Relaxed structures: F-43m BAs(110) on P4/nmm PbClF(001)

6 cells of BAs(110) on 6 of PbClF(001), with [1-1-1] along [100]; the film is strained by +4.7% and −1.3% in the plane and −0.4% along its normal. The learned potential PET-MAD placed the film on the substrate, for up to three pairs of terminations. DFT then relaxed up to 6 Å on each side of the interface, with the rest of the substrate held and the rest of the film rigid, and the same atoms of each slab alone.

The interface (84 As, 84 B, 36 Cl, 36 F and 36 Pb atoms), relaxed in r2SCAN+rVV10:
276
Lattice="8.1752 0 0 0 12.2628 0 0 0 57.6" pbc="T T F"
Cl 2.05 0.005 6.609
Cl 6.137 0.005 6.609
Cl 2.05 4.093 6.609
Cl 6.137 4.093 6.609
Cl 2.05 8.18 6.609
Cl 6.137 8.18 6.609
Pb 4.081 2.035 7.695
Pb 8.169 2.035 7.695
Pb 4.081 6.123 7.695
Pb 8.169 6.123 7.695
Pb 4.081 10.211 7.695
Pb 8.169 10.211 7.695
F 0.001 0.006 9.191
F 4.089 0.006 9.191
F 2.046 2.047 9.188
F 6.133 2.047 9.188
F 0.001 4.093 9.191
F 4.089 4.093 9.191
F 2.046 6.135 9.188
F 6.133 6.135 9.188
F 0.001 8.181 9.191
F 4.089 8.181 9.191
F 2.046 10.223 9.188
F 6.133 10.223 9.188
Pb 2.044 0.002 10.673
Pb 6.132 0.002 10.673
Pb 2.044 4.089 10.673
Pb 6.132 4.089 10.673
Pb 2.044 8.177 10.673
Pb 6.132 8.177 10.673
Cl 0 2.044 11.74
Cl 4.088 2.044 11.74
Cl 0 6.131 11.74
Cl 4.088 6.131 11.74
Cl 0 10.219 11.74
Cl 4.088 10.219 11.74
Cl 2.044 0 13.881
Cl 6.131 0 13.881
Cl 2.044 4.088 13.881
Cl 6.131 4.088 13.881
Cl 2.044 8.175 13.881
Cl 6.131 8.175 13.881
Pb 0 2.044 14.926
Pb 4.088 2.044 14.926
Pb 0 6.131 14.926
Pb 4.088 6.131 14.926
Pb 0 10.219 14.926
Pb 4.088 10.219 14.926
F 0 0 16.408
F 4.088 0 16.408
F 2.044 2.044 16.408
F 6.131 2.044 16.408
F 0 4.088 16.408
F 4.088 4.088 16.408
F 2.044 6.131 16.408
F 6.131 6.131 16.408
F 0 8.175 16.408
F 4.088 8.175 16.408
F 2.044 10.219 16.408
F 6.131 10.219 16.408
Pb 2.044 0 17.889
Pb 6.131 0 17.889
Pb 2.044 4.088 17.889
Pb 6.131 4.088 17.889
Pb 2.044 8.175 17.889
Pb 6.131 8.175 17.889
Cl 0 2.044 18.934
Cl 4.088 2.044 18.934
Cl 0 6.131 18.934
Cl 4.088 6.131 18.934
Cl 0 10.219 18.934
Cl 4.088 10.219 18.934
Cl 2.044 0 21.075
Cl 6.131 0 21.075
Cl 2.044 4.088 21.075
Cl 6.131 4.088 21.075
Cl 2.044 8.175 21.075
Cl 6.131 8.175 21.075
Pb 4.104 2.045 22.136
Pb 0 2.057 22.138
Pb 0.01 6.136 22.129
Pb 4.083 6.1 22.131
Pb 4.094 10.24 22.129
Pb 8.172 10.188 22.06
F 4.106 8.167 23.536
F 2.094 2.014 23.629
F 0.009 4.067 23.554
F 2.066 6.093 23.572
F 6.107 6.121 23.606
F 8.143 8.19 23.56
F 6.16 10.228 23.591
F 2.006 10.305 23.577
F 0.019 12.25 23.631
F 4.081 0.062 23.661
F 6.086 2.039 23.675
F 4.104 4.037 23.657
Pb 6.111 8.159 25.011
Pb 2.01 12.208 25.032
Pb 2.01 4.103 25.101
Pb 6.166 4.078 25.122
Pb 2.084 8.184 25.118
Pb 6.224 12.19 25.13
Cl 0.07 5.996 25.878
Cl 4.05 10.171 25.869
Cl 0.011 2.151 25.956
Cl 3.984 6.304 26.087
Cl 8.15 10.261 26.165
Cl 4.9 1.843 27.226
As 7.891 0.441 28.921
As 2.4 2.566 28.895
As 5.2 4.557 28.868
As 2.468 8.624 28.878
As 5.201 10.689 28.936
B 4.476 2.569 29.026
As 7.877 6.653 28.954
B 1.656 0.707 29.386
B 7.115 4.782 29.409
B 1.662 6.808 29.418
B 4.413 8.847 29.412
B 7.134 10.875 29.448
As 5.224 1.485 30.627
B 4.591 5.569 30.649
B 7.274 1.506 30.67
B 1.837 3.53 30.676
As 7.974 3.495 30.678
As 2.535 5.52 30.667
As 5.258 7.569 30.692
B 7.301 7.634 30.731
As 7.996 9.606 30.701
B 1.862 9.68 30.663
As 2.534 11.686 30.661
B 4.58 11.742 30.684
As 2.519 2.512 32.35
B 4.573 2.517 32.338
As 5.233 4.548 32.346
As 2.522 8.647 32.35
B 1.839 0.492 32.364
As 7.957 0.476 32.35
B 7.285 4.569 32.368
B 1.85 6.617 32.362
As 7.97 6.589 32.373
B 4.57 8.665 32.37
As 5.24 10.694 32.354
B 7.296 10.713 32.369
As 5.242 1.488 34.037
B 7.301 1.502 34.037
B 1.851 3.545 34.037
As 7.968 3.532 34.037
As 2.517 5.576 34.037
B 4.576 5.589 34.037
As 5.242 7.62 34.037
B 7.301 7.633 34.037
B 1.851 9.677 34.037
As 7.968 9.664 34.037
As 2.517 11.707 34.037
B 4.576 11.72 34.037
B 1.851 0.48 35.721
As 7.968 0.467 35.72
As 2.517 2.51 35.72
B 4.576 2.523 35.721
As 5.242 4.554 35.72
B 7.301 4.567 35.721
B 1.851 6.611 35.721
As 7.968 6.598 35.72
As 2.517 8.642 35.72
B 4.576 8.655 35.721
As 5.242 10.686 35.72
B 7.301 10.698 35.721
As 5.242 1.488 37.403
B 7.301 1.502 37.404
B 1.851 3.545 37.404
As 7.968 3.532 37.403
As 2.517 5.576 37.403
B 4.576 5.589 37.404
As 5.242 7.62 37.403
B 7.301 7.633 37.404
B 1.851 9.677 37.404
As 7.968 9.664 37.403
As 2.517 11.707 37.403
B 4.576 11.72 37.404
B 1.851 0.48 39.087
As 7.968 0.467 39.087
As 2.517 2.51 39.087
B 4.576 2.523 39.087
As 5.242 4.554 39.087
B 7.301 4.567 39.087
B 1.851 6.611 39.087
As 7.968 6.598 39.087
As 2.517 8.642 39.087
B 4.576 8.655 39.087
As 5.242 10.686 39.087
B 7.301 10.698 39.087
As 5.242 1.488 40.77
B 7.301 1.502 40.77
B 1.851 3.545 40.77
As 7.968 3.532 40.77
As 2.517 5.576 40.77
B 4.576 5.589 40.77
As 5.242 7.62 40.77
B 7.301 7.633 40.77
B 1.851 9.677 40.77
As 7.968 9.664 40.77
As 2.517 11.707 40.77
B 4.576 11.72 40.77
B 1.851 0.48 42.454
As 7.968 0.467 42.453
As 2.517 2.51 42.453
B 4.576 2.523 42.454
As 5.242 4.554 42.453
B 7.301 4.567 42.454
B 1.851 6.611 42.454
As 7.968 6.598 42.453
As 2.517 8.642 42.453
B 4.576 8.655 42.454
As 5.242 10.686 42.453
B 7.301 10.698 42.454
As 5.242 1.488 44.137
B 7.301 1.502 44.137
B 1.851 3.545 44.137
As 7.968 3.532 44.137
As 2.517 5.576 44.137
B 4.576 5.589 44.137
As 5.242 7.62 44.137
B 7.301 7.633 44.137
B 1.851 9.677 44.137
As 7.968 9.664 44.137
As 2.517 11.707 44.137
B 4.576 11.72 44.137
B 1.851 0.48 45.82
As 7.968 0.467 45.82
As 2.517 2.51 45.82
B 4.576 2.523 45.82
As 5.242 4.554 45.82
B 7.301 4.567 45.82
B 1.851 6.611 45.82
As 7.968 6.598 45.82
As 2.517 8.642 45.82
B 4.576 8.655 45.82
As 5.242 10.686 45.82
B 7.301 10.698 45.82
As 5.237 1.496 47.499
B 7.297 1.506 47.49
B 1.847 3.55 47.49
As 7.962 3.54 47.499
As 2.512 5.584 47.499
B 4.572 5.593 47.49
As 5.237 7.628 47.499
B 7.297 7.637 47.49
B 1.847 9.681 47.49
As 7.962 9.671 47.499
As 2.512 11.715 47.499
B 4.572 11.725 47.49
As 7.983 0.433 49.189
B 1.852 0.484 49.188
As 2.533 2.477 49.189
B 4.577 2.528 49.188
As 5.258 4.521 49.189
B 7.302 4.572 49.188
B 1.852 6.615 49.188
As 7.983 6.565 49.189
As 2.533 8.609 49.189
B 4.577 8.659 49.188
As 5.258 10.652 49.189
B 7.302 10.703 49.188
B 7.121 1.705 50.462
B 1.671 3.749 50.462
B 4.396 5.793 50.462
B 7.121 7.837 50.462
B 1.671 9.88 50.462
B 4.396 11.924 50.462
As 5.176 1.5 50.976
As 7.901 3.544 50.976
As 2.451 5.587 50.976
As 5.176 7.631 50.976
As 7.901 9.675 50.976
As 2.451 11.719 50.976

The strained slab of F-43m BAs(110) alone (84 As and 84 B atoms), relaxed in r2SCAN+rVV10:
168
Lattice="8.1752 0 0 0 12.2628 0 0 0 35.84" pbc="T T F"
As 7.887 0.474 6.868
As 2.437 2.519 6.867
As 5.162 4.562 6.867
As 7.887 6.606 6.867
As 2.436 8.649 6.868
As 5.162 10.693 6.868
B 1.654 0.68 7.394
B 4.38 2.724 7.394
B 7.104 4.767 7.394
B 1.655 6.811 7.394
B 4.379 8.855 7.395
B 7.105 10.899 7.394
As 5.249 1.446 8.664
B 7.295 1.498 8.664
B 1.845 3.541 8.663
As 7.974 3.49 8.664
As 2.524 5.534 8.664
B 4.57 5.585 8.663
As 5.249 7.578 8.665
B 7.295 7.628 8.664
As 7.974 9.621 8.665
B 1.845 9.673 8.664
As 2.524 11.666 8.665
B 4.57 11.716 8.664
As 7.961 0.466 10.342
As 2.51 2.51 10.342
As 5.235 4.554 10.342
As 7.96 6.597 10.342
As 2.51 8.641 10.342
As 5.235 10.684 10.342
B 1.84 0.484 10.356
B 4.565 2.527 10.356
B 7.29 4.571 10.356
B 1.839 6.615 10.356
B 4.564 8.659 10.356
B 7.29 10.703 10.356
As 5.237 1.485 12.028
B 7.296 1.498 12.028
B 1.846 3.542 12.028
As 7.962 3.529 12.028
As 2.512 5.573 12.028
B 4.571 5.586 12.028
As 5.237 7.617 12.028
B 7.296 7.63 12.028
B 1.846 9.673 12.028
As 7.962 9.661 12.028
As 2.512 11.704 12.028
B 4.571 11.717 12.028
B 1.846 0.476 13.711
As 7.962 0.463 13.711
As 2.512 2.507 13.711
B 4.571 2.52 13.711
As 5.237 4.551 13.711
B 7.296 4.564 13.711
B 1.846 6.608 13.711
As 7.962 6.595 13.711
As 2.512 8.639 13.711
B 4.571 8.652 13.711
As 5.237 10.682 13.711
B 7.296 10.695 13.711
As 5.237 1.485 15.394
B 7.296 1.498 15.395
B 1.846 3.542 15.395
As 7.962 3.529 15.394
As 2.512 5.573 15.394
B 4.571 5.586 15.395
As 5.237 7.617 15.394
B 7.296 7.63 15.395
B 1.846 9.673 15.395
As 7.962 9.661 15.394
As 2.512 11.704 15.394
B 4.571 11.717 15.395
B 1.846 0.476 17.078
As 7.962 0.463 17.078
As 2.512 2.507 17.078
B 4.571 2.52 17.078
As 5.237 4.551 17.078
B 7.296 4.564 17.078
B 1.846 6.608 17.078
As 7.962 6.595 17.078
As 2.512 8.639 17.078
B 4.571 8.652 17.078
As 5.237 10.682 17.078
B 7.296 10.695 17.078
As 5.237 1.485 18.761
B 7.296 1.498 18.761
B 1.846 3.542 18.761
As 7.962 3.529 18.761
As 2.512 5.573 18.761
B 4.571 5.586 18.761
As 5.237 7.617 18.761
B 7.296 7.63 18.761
B 1.846 9.673 18.761
As 7.962 9.661 18.761
As 2.512 11.704 18.761
B 4.571 11.717 18.761
B 1.846 0.476 20.445
As 7.962 0.463 20.444
As 2.512 2.507 20.444
B 4.571 2.52 20.445
As 5.237 4.551 20.444
B 7.296 4.564 20.445
B 1.846 6.608 20.445
As 7.962 6.595 20.444
As 2.512 8.639 20.444
B 4.571 8.652 20.445
As 5.237 10.682 20.444
B 7.296 10.695 20.445
As 5.237 1.485 22.128
B 7.296 1.498 22.128
B 1.846 3.542 22.128
As 7.962 3.529 22.128
As 2.512 5.573 22.128
B 4.571 5.586 22.128
As 5.237 7.617 22.128
B 7.296 7.63 22.128
B 1.846 9.673 22.128
As 7.962 9.661 22.128
As 2.512 11.704 22.128
B 4.571 11.717 22.128
B 1.846 0.476 23.811
As 7.962 0.463 23.811
As 2.512 2.507 23.811
B 4.571 2.52 23.811
As 5.237 4.551 23.811
B 7.296 4.564 23.811
B 1.846 6.608 23.811
As 7.962 6.595 23.811
As 2.512 8.639 23.811
B 4.571 8.652 23.811
As 5.237 10.682 23.811
B 7.296 10.695 23.811
As 5.232 1.493 25.49
B 7.292 1.503 25.48
B 1.842 3.546 25.48
As 7.957 3.537 25.49
As 2.507 5.58 25.49
B 4.567 5.59 25.48
As 5.232 7.624 25.49
B 7.292 7.634 25.48
B 1.842 9.678 25.48
As 7.957 9.668 25.49
As 2.507 11.712 25.49
B 4.567 11.722 25.48
As 7.978 0.43 27.18
B 1.847 0.481 27.179
As 2.528 2.474 27.18
B 4.572 2.525 27.179
As 5.253 4.518 27.18
B 7.297 4.568 27.179
B 1.847 6.612 27.179
As 7.978 6.562 27.18
As 2.528 8.605 27.18
B 4.572 8.656 27.179
As 5.253 10.649 27.18
B 7.297 10.7 27.179
B 7.116 1.702 28.453
B 1.666 3.746 28.453
B 4.391 5.79 28.453
B 7.116 7.833 28.453
B 1.666 9.877 28.453
B 4.391 11.921 28.453
As 5.171 1.497 28.967
As 7.896 3.54 28.967
As 2.446 5.584 28.967
As 5.171 7.628 28.967
As 7.896 9.672 28.967
As 2.446 11.716 28.967
